Relaxed surfaces of Nb4AlC3 (P63/mmc)

Miller indices refer to the conventional cell with roughly a = 3.2 Å, c = 24.4 Å. A slab's termination, or an adsorbate's site, needn't be the most stable one. Unless it was free, the lattice is the bulk crystal's, which may come from another functional.

A (10-10) slab (8 Al, 24 C and 32 Nb atoms), relaxed in r2SCAN:
64
Lattice="3.1422 0 0 0 24.2778 0 0 0 30.2004" pbc="T T F"
Al 0 18.208 7.61
Nb 1.571 16.077 8.591
Nb 1.571 20.34 8.591
C 0 14.791 9.195
C 0 21.626 9.195
Nb 1.571 13.562 10.267
Al 1.571 18.208 10.314
Nb 1.571 22.855 10.267
C 0 12.186 10.991
C 0 24.231 10.991
Nb 0 16.003 11.15
Nb 0 20.414 11.15
Nb 1.571 1.143 12.001
Nb 1.571 10.996 12.001
C 1.571 14.777 12.001
C 1.571 21.639 12.001
C 0 2.611 12.713
C 0 9.528 12.713
Nb 0 13.535 12.915
Nb 0 22.881 12.915
Al 0 18.208 12.96
Nb 1.571 3.732 13.637
Nb 1.571 8.407 13.637
C 1.571 12.145 13.718
C 1.571 24.272 13.718
Nb 1.571 15.981 13.826
Nb 1.571 20.435 13.826
Al 0 6.069 14.488
Nb 0 1.306 14.666
Nb 0 10.833 14.666
C 0 14.797 14.756
C 0 21.62 14.756
C 1.571 2.658 15.445
C 1.571 9.481 15.445
Nb 1.571 13.445 15.534
Nb 1.571 22.972 15.534
Al 1.571 18.208 15.712
Nb 0 3.842 16.375
Nb 0 8.297 16.375
C 0 0.006 16.482
C 0 12.133 16.482
Nb 0 15.871 16.563
Nb 0 20.545 16.563
Al 1.571 6.069 17.241
Nb 1.571 1.396 17.285
Nb 1.571 10.742 17.285
C 1.571 14.75 17.488
C 1.571 21.666 17.488
C 0 2.638 18.199
C 0 9.5 18.199
Nb 0 13.282 18.199
Nb 0 23.135 18.199
Nb 1.571 3.864 19.051
Nb 1.571 8.275 19.051
C 1.571 0.047 19.21
C 1.571 12.092 19.21
Nb 0 1.423 19.934
Al 0 6.069 19.886
Nb 0 10.716 19.934
C 1.571 2.652 21.005
C 1.571 9.487 21.005
Nb 0 3.938 21.61
Nb 0 8.201 21.61
Al 1.571 6.069 22.59

A (10-12) slab (8 Al, 24 C and 32 Nb atoms), relaxed in r2SCAN:
64
Lattice="3.1422 0 0 0 24.8803 0 0 0 29.7245" pbc="T T F"
Nb 0 19.804 7.69
C 1.571 20.861 8.517
Al 0 17.2 8.813
Nb 1.571 14.901 9.299
C 0 13.533 9.627
Nb 0 21.822 9.85
Nb 1.571 19.25 10.14
Nb 1.571 12.118 10.419
C 0 10.627 10.839
C 1.571 22.999 10.831
C 0 20.245 11.27
Al 1.571 16.747 11.418
Nb 1.571 9.259 11.597
Nb 0 14.379 11.778
C 0 7.68 11.999
Nb 0 23.949 12.065
C 1.571 12.974 12.34
Nb 1.571 21.283 12.42
Nb 1.571 6.417 12.699
Nb 0 18.709 12.822
Nb 0 11.562 12.992
C 1.571 0.334 13.056
Al 0 4.014 13.133
C 1.571 10.042 13.502
C 0 22.474 13.499
C 1.571 19.658 13.977
Nb 0 1.289 14.14
Al 0 16.176 14.141
Nb 0 8.572 14.186
Nb 1.571 13.757 14.351
C 1.571 7.099 14.687
Nb 1.571 23.553 14.714
C 0 12.424 15.038
Nb 0 20.85 15.01
Nb 0 5.766 15.373
Nb 1.571 10.95 15.538
Al 1.571 3.347 15.583
Nb 1.571 18.234 15.585
C 0 24.745 15.747
C 0 9.481 16.223
C 1.571 21.929 16.226
Al 1.571 15.509 16.591
Nb 1.571 7.961 16.732
C 0 19.189 16.669
Nb 1.571 0.814 16.902
Nb 0 13.106 17.026
Nb 0 23.121 17.305
C 0 6.549 17.384
C 1.571 11.843 17.726
Nb 1.571 20.454 17.659
Nb 1.571 5.144 17.946
Nb 0 10.264 18.128
Al 0 2.776 18.307
C 1.571 24.159 18.454
C 1.571 8.896 18.886
C 0 21.404 18.893
Nb 0 7.405 19.306
Nb 0 0.273 19.585
Nb 1.571 22.581 19.875
C 1.571 5.989 20.098
Nb 0 4.622 20.426
Al 1.571 2.322 20.912
C 0 23.542 21.207
Nb 1.571 24.6 22.035

A (0001) slab (2 Al, 6 C and 8 Nb atoms), relaxed in r2SCAN with the first 9 atoms held:
16
Lattice="3.1422 0 0 -1.5711 2.7213 0 0 0 36.8004" pbc="T T F"
Nb 1.571 0.907 12.541
C 0 1.814 13.831
Nb 0 0 15.014
Al 1.571 0.907 17.271
Nb 0 0 19.529
C 0 1.814 20.711
Nb 1.571 0.907 22.002
C 0 0 23.341
Nb 0 1.814 24.68
Nb 0 0 7.423
C 1.571 0.907 8.547
Nb 0 1.814 9.872
C 0 0 11.215
C 1.571 0.907 25.971
Nb 0 0 27.154
Al 0 1.814 29.398

A (10-18) slab (12 Al, 36 C and 48 Nb atoms), relaxed in r2SCAN:
96
Lattice="3.1422 0 0 0 32.6089 0 0 0 26.8018" pbc="T T F"
C 0 0.456 7.375
Nb 1.571 8.168 7.889
C 0 9.56 7.865
Nb 1.571 24.324 7.942
Nb 0 31.079 8.009
Nb 1.571 11.164 8.311
C 0 12.709 8.321
Al 1.571 20.727 8.341
C 0 28.939 8.368
Nb 1.571 0.972 8.534
Nb 1.571 14.224 8.686
C 0 15.864 8.666
Nb 0 26.922 8.885
Al 1.571 3.892 9.018
Nb 1.571 17.232 9.018
C 0 24.59 9.228
C 1.571 31.536 9.356
Nb 0 6.183 9.83
C 1.571 7.686 9.928
Al 0 19.326 9.919
Nb 0 22.435 9.85
Nb 1.571 29.319 9.903
Nb 0 9.254 10.179
C 1.571 27.146 10.33
C 1.571 10.89 10.374
Nb 0 12.463 10.655
C 1.571 14.019 10.79
Nb 1.571 24.95 10.791
Al 0 2.142 10.889
Nb 0 15.52 10.942
Nb 0 31.816 10.868
C 1.571 22.773 11.323
C 0 29.745 11.434
Al 1.571 17.746 11.809
Nb 1.571 4.37 11.874
Nb 1.571 20.67 11.87
Nb 0 27.517 11.896
C 0 5.875 11.954
Nb 1.571 7.452 12.142
C 0 9.039 12.405
C 0 25.338 12.388
Nb 1.571 10.625 12.6
C 0 12.217 12.824
Nb 0 23.143 12.841
Nb 1.571 29.996 12.923
Al 1.571 0.284 13.02
Nb 1.571 13.723 12.958
C 0 20.971 13.354
C 1.571 27.896 13.448
Nb 0 2.536 13.844
Al 0 15.975 13.782
Nb 0 18.871 13.878
C 1.571 4.041 13.978
Nb 1.571 25.725 13.96
Nb 0 5.633 14.202
C 1.571 7.219 14.397
C 1.571 23.529 14.414
Nb 0 8.806 14.66
C 1.571 10.383 14.848
Nb 0 11.888 14.928
Nb 1.571 21.35 14.906
Nb 0 28.197 14.932
Al 0 31.122 14.993
C 1.571 19.123 15.367
C 0 26.094 15.478
Nb 1.571 0.738 15.859
Al 1.571 14.116 15.913
Nb 1.571 17.051 15.934
C 0 2.239 16.011
Nb 0 23.918 16.011
Nb 1.571 3.795 16.146
C 0 5.368 16.428
C 0 21.721 16.472
Nb 1.571 7.005 16.622
C 0 8.573 16.874
Nb 0 19.549 16.899
Al 1.571 29.542 16.883
Nb 1.571 10.076 16.972
Nb 1.571 26.432 16.951
C 0 17.332 17.445
C 1.571 24.277 17.574
Al 0 12.366 17.784
Nb 0 31.635 17.784
Nb 1.571 21.946 17.916
C 1.571 0.394 18.136
Nb 0 2.035 18.116
Nb 0 15.287 18.267
C 1.571 19.929 18.434
C 1.571 3.549 18.481
Nb 0 5.095 18.491
Al 0 28.14 18.461
Nb 1.571 17.789 18.793
C 1.571 6.698 18.936
Nb 0 8.091 18.913
Nb 0 24.543 18.859
C 1.571 15.803 19.427

A (10-11) slab (8 Al, 24 C and 32 Nb atoms), relaxed in r2SCAN with the first 40 atoms held:
64
Lattice="3.1422 0 0 1.5711 24.4298 0 0 0 30.3037" pbc="T T F"
Al 1.571 17.59 11.646
C 3.142 11.457 11.871
Nb 1.571 22.291 12.173
Nb 3.142 15.245 12.296
C 3.142 1.805 12.615
Nb 1.571 10.025 12.623
Nb 3.142 19.732 12.799
C 1.571 13.969 13.065
C 3.142 23.52 13.223
C 3.142 8.642 13.381
Nb 1.571 2.879 13.648
Nb 3.142 12.586 13.823
C 1.571 20.806 13.832
Nb 1.571 7.366 14.151
Nb 3.142 0.32 14.274
Al 3.142 17.287 14.35
C 1.571 11.154 14.575
Al 3.142 5.021 14.801
Nb 3.142 21.988 14.877
Nb 1.571 14.942 15
C 1.571 1.502 15.319
Nb 3.142 9.722 15.328
Nb 1.571 19.429 15.503
C 3.142 13.666 15.77
C 1.571 23.217 15.928
C 1.571 8.339 16.085
Nb 3.142 2.576 16.352
Nb 1.571 12.282 16.527
C 3.142 20.503 16.536
Nb 3.142 7.063 16.855
Nb 1.571 0.017 16.978
Al 1.571 16.984 17.054
C 3.142 10.851 17.28
Al 1.571 4.718 17.505
Nb 1.571 21.685 17.581
Nb 3.142 14.639 17.704
C 3.142 1.199 18.023
Nb 1.571 9.419 18.032
C 1.571 13.363 18.474
C 3.142 22.914 18.632
Nb 3.142 20.339 7.664
C 1.571 21.493 8.366
Al 3.142 17.785 9.074
Nb 3.142 22.591 9.599
Nb 1.571 15.503 9.767
Nb 1.571 20.014 10.113
C 3.142 14.179 10.262
C 1.571 23.865 10.484
C 3.142 21.135 11.134
Nb 1.571 12.882 11.243
Nb 1.571 0.48 11.658
C 3.142 8.074 18.795
Nb 1.571 2.299 19.015
Nb 3.142 11.855 19.119
Nb 1.571 6.757 19.51
Nb 1.571 24.187 19.571
C 1.571 10.577 20.036
Al 3.142 4.436 20.095
Nb 3.142 9.123 20.631
C 1.571 0.846 20.791
Nb 3.142 2.066 21.54
C 1.571 7.778 21.571
Nb 3.142 6.425 22.022
Al 1.571 4.143 22.693

A (10-16) slab (10 Al, 30 C and 40 Nb atoms), relaxed in r2SCAN with the first 32 atoms held:
80
Lattice="3.1422 0 0 0 29.2574 0 0 0 25.7321" pbc="T T F"
C 0 27.39 10.739
Nb 1.571 22.578 10.783
Nb 0 25.306 11.524
C 1.571 20.495 11.568
Al 1.571 1.493 11.906
C 1.571 11.749 12.245
Nb 0 13.236 12.152
Nb 1.571 27.865 12.152
C 1.571 5.36 12.321
Nb 0 6.937 12.288
C 1.571 8.554 12.283
Nb 0 10.171 12.277
C 0 23.183 12.283
Nb 0 3.872 12.413
Nb 1.571 18.501 12.413
Al 1.571 15.615 12.659
Nb 0 21.059 13.041
C 1.571 25.871 12.997
C 0 18.976 13.826
Nb 1.571 23.788 13.782
Al 0 29.232 14.164
Nb 1.571 11.717 14.41
Nb 0 26.346 14.41
Nb 1.571 5.418 14.546
C 0 7.036 14.541
Nb 1.571 8.653 14.535
C 0 10.23 14.503
C 1.571 21.664 14.541
C 0 3.841 14.579
Nb 1.571 2.354 14.671
Nb 0 16.982 14.671
Al 0 14.097 14.917
Al 1.571 4.482 7.521
C 1.571 14.769 7.634
C 1.571 8.405 7.707
C 1.571 11.589 7.719
Nb 1.571 1.542 7.811
Nb 0 16.169 7.821
Nb 0 6.976 7.935
Nb 0 10.028 7.914
Nb 0 13.139 7.867
C 0 26.088 7.918
Nb 1.571 21.557 7.996
Al 1.571 18.538 8.242
C 1.571 28.987 8.532
Nb 0 24.233 8.629
Nb 1.571 26.811 9.095
C 0 21.987 9.277
Al 0 2.995 9.631
Nb 0 0.127 9.939
Nb 1.571 14.751 9.93
Nb 1.571 8.445 10.048
C 0 10.077 10.004
Nb 1.571 11.675 10.048
C 0 13.239 9.967
C 1.571 24.708 10.016
C 0 6.876 10.065
Nb 1.571 5.382 10.176
Nb 0 19.969 10.185
Al 0 17.133 10.446
Nb 1.571 19.614 15.342
C 0 24.365 15.296
Nb 0 22.25 15.99
C 1.571 17.46 16.134
Al 1.571 27.844 16.339
Nb 0 10.128 16.638
Nb 0 3.969 16.705
Nb 0 7.076 16.65
Nb 1.571 24.72 16.652
Nb 0 0.947 16.787
C 1.571 5.517 16.851
C 1.571 8.692 16.861
C 0 20.19 16.872
C 1.571 2.348 16.96
Al 1.571 12.555 17.078
Nb 1.571 15.503 17.135
Nb 0 18.025 17.504
C 1.571 22.799 17.455
Nb 1.571 20.855 18.105
C 0 16.125 18.244

A (10-17) slab (10 Al, 30 C and 40 Nb atoms), relaxed in r2SCAN with the first 31 atoms held:
80
Lattice="3.1422 0 0 1.5711 30.8588 0 0 0 25.096" pbc="T T F"
Nb 3.142 29.011 10.601
C 1.571 30.501 10.618
Nb 1.571 1.218 10.701
C 1.571 21.729 10.653
C 3.142 2.831 10.814
Nb 1.571 4.444 10.926
C 3.142 6.019 11.009
Nb 1.571 7.51 11.026
C 3.142 14.792 10.975
Nb 1.571 19.594 11.283
Al 3.142 9.846 11.706
Nb 3.142 12.742 11.672
C 1.571 17.42 11.884
Nb 3.142 22.099 12.096
Al 3.142 24.995 12.062
Nb 1.571 15.247 12.485
Nb 1.571 27.331 12.742
C 3.142 20.049 12.794
C 3.142 28.821 12.759
Nb 1.571 30.397 12.842
C 1.571 1.151 12.954
Nb 3.142 2.764 13.067
C 1.571 13.112 13.115
C 1.571 4.34 13.15
Nb 3.142 5.83 13.167
Nb 3.142 17.914 13.424
Al 1.571 8.166 13.847
Nb 1.571 11.062 13.813
C 3.142 15.741 14.025
Nb 1.571 20.42 14.237
Al 1.571 23.315 14.203
Nb 3.142 16.109 7.526
C 1.571 20.642 7.74
Al 3.142 28.299 7.896
Nb 3.142 25.348 7.98
Al 3.142 12.588 8.103
Nb 1.571 18.741 8.309
C 1.571 1.345 8.374
Nb 1.571 30.759 8.494
C 1.571 4.518 8.621
C 3.142 23.486 8.566
Nb 3.142 2.94 8.707
C 1.571 7.699 8.738
C 1.571 16.455 8.804
Nb 3.142 6.053 8.874
Nb 3.142 9.091 8.994
Nb 3.142 21.274 8.969
Nb 1.571 14.353 9.545
C 3.142 19.113 9.735
Al 1.571 11.275 9.759
Al 1.571 26.662 9.904
Nb 1.571 23.777 9.999
Nb 3.142 16.919 10.332
Nb 3.142 13.639 14.675
Nb 3.142 25.646 14.863
C 1.571 27.16 14.92
C 1.571 18.38 14.975
Nb 3.142 28.728 14.95
C 1.571 30.309 15.101
Nb 1.571 1.091 15.179
C 3.142 2.665 15.293
Nb 1.571 4.158 15.31
C 3.142 11.431 15.306
Nb 1.571 16.22 15.517
Al 3.142 6.48 15.936
Nb 3.142 9.408 16.163
C 1.571 14.099 16.244
Al 3.142 21.768 16.272
Nb 3.142 18.635 16.354
Nb 1.571 11.894 16.715
Nb 1.571 24.089 16.881
C 3.142 16.66 17.014
Nb 1.571 27.107 17.024
C 3.142 25.475 17.151
Nb 1.571 30.185 17.186
C 1.571 9.947 17.316
C 3.142 28.645 17.287
Nb 3.142 2.345 17.38
C 1.571 0.96 17.506
Nb 3.142 14.672 17.519

A (10-15) slab (10 Al, 30 C and 40 Nb atoms), relaxed in r2SCAN with the first 26 atoms held:
80
Lattice="3.1422 0 0 1.5711 27.8306 0 0 0 26.1551" pbc="T T F"
Al 1.571 4.851 11.149
Nb 3.142 10.308 11.087
C 1.571 8.739 11.248
Nb 1.571 27.225 11.21
Nb 3.142 7.264 11.461
Nb 1.571 1.995 11.628
C 3.142 22.433 11.643
C 1.571 25.17 12.138
C 1.571 0.076 12.632
Nb 3.142 20.514 12.648
Nb 1.571 15.245 12.814
C 3.142 13.77 13.028
Al 3.142 17.658 13.127
Nb 1.571 23.115 13.066
Nb 1.571 12.201 13.188
C 3.142 10.589 13.325
Al 3.142 3.521 13.522
Nb 1.571 8.978 13.461
C 3.142 7.409 13.622
Nb 3.142 25.894 13.584
Nb 1.571 5.933 13.835
Nb 3.142 0.665 14.001
C 1.571 21.102 14.017
C 3.142 23.839 14.512
Nb 1.571 19.184 15.022
C 1.571 26.577 15.006
C 1.571 27.668 7.541
C 1.571 2.716 8.016
Nb 3.142 23.18 7.998
C 3.142 16.415 8.185
Nb 1.571 17.824 8.262
Nb 1.571 25.895 8.42
C 3.142 13.257 8.527
Al 3.142 20.211 8.485
Nb 1.571 0.686 8.618
Nb 1.571 14.814 8.552
C 3.142 10.089 8.772
Nb 1.571 11.718 8.839
Al 3.142 6.25 8.862
Nb 3.142 3.29 9.117
Nb 1.571 8.673 9.108
C 1.571 23.712 9.236
C 3.142 26.496 9.766
C 3.142 1.434 10.244
Nb 1.571 21.779 10.305
Nb 3.142 16.577 10.475
C 1.571 15.074 10.641
Nb 3.142 24.424 10.689
Nb 3.142 13.525 10.842
Al 1.571 18.988 10.802
C 1.571 11.927 10.921
Nb 3.142 13.907 15.165
C 1.571 12.43 15.395
Nb 3.142 10.873 15.54
Nb 3.142 21.846 15.472
Al 1.571 16.319 15.58
C 1.571 9.251 15.719
Nb 3.142 7.653 15.805
Al 1.571 2.183 15.86
C 1.571 6.103 16.012
Nb 1.571 24.564 15.963
Nb 3.142 4.6 16.176
C 3.142 19.759 16.442
Nb 3.142 27.211 16.352
C 1.571 22.549 16.943
C 3.142 25.275 17.439
Nb 1.571 12.505 17.526
Nb 3.142 17.894 17.619
Nb 1.571 9.464 17.8
Al 3.142 14.955 17.776
Nb 1.571 20.434 17.767
C 3.142 11.094 17.868
Nb 1.571 6.367 18.098
C 3.142 7.924 18.119
Al 3.142 0.952 18.171
Nb 3.142 23.221 18.186
Nb 1.571 3.35 18.392
C 3.142 4.761 18.465
C 1.571 18.608 18.672
Nb 1.571 25.863 18.682
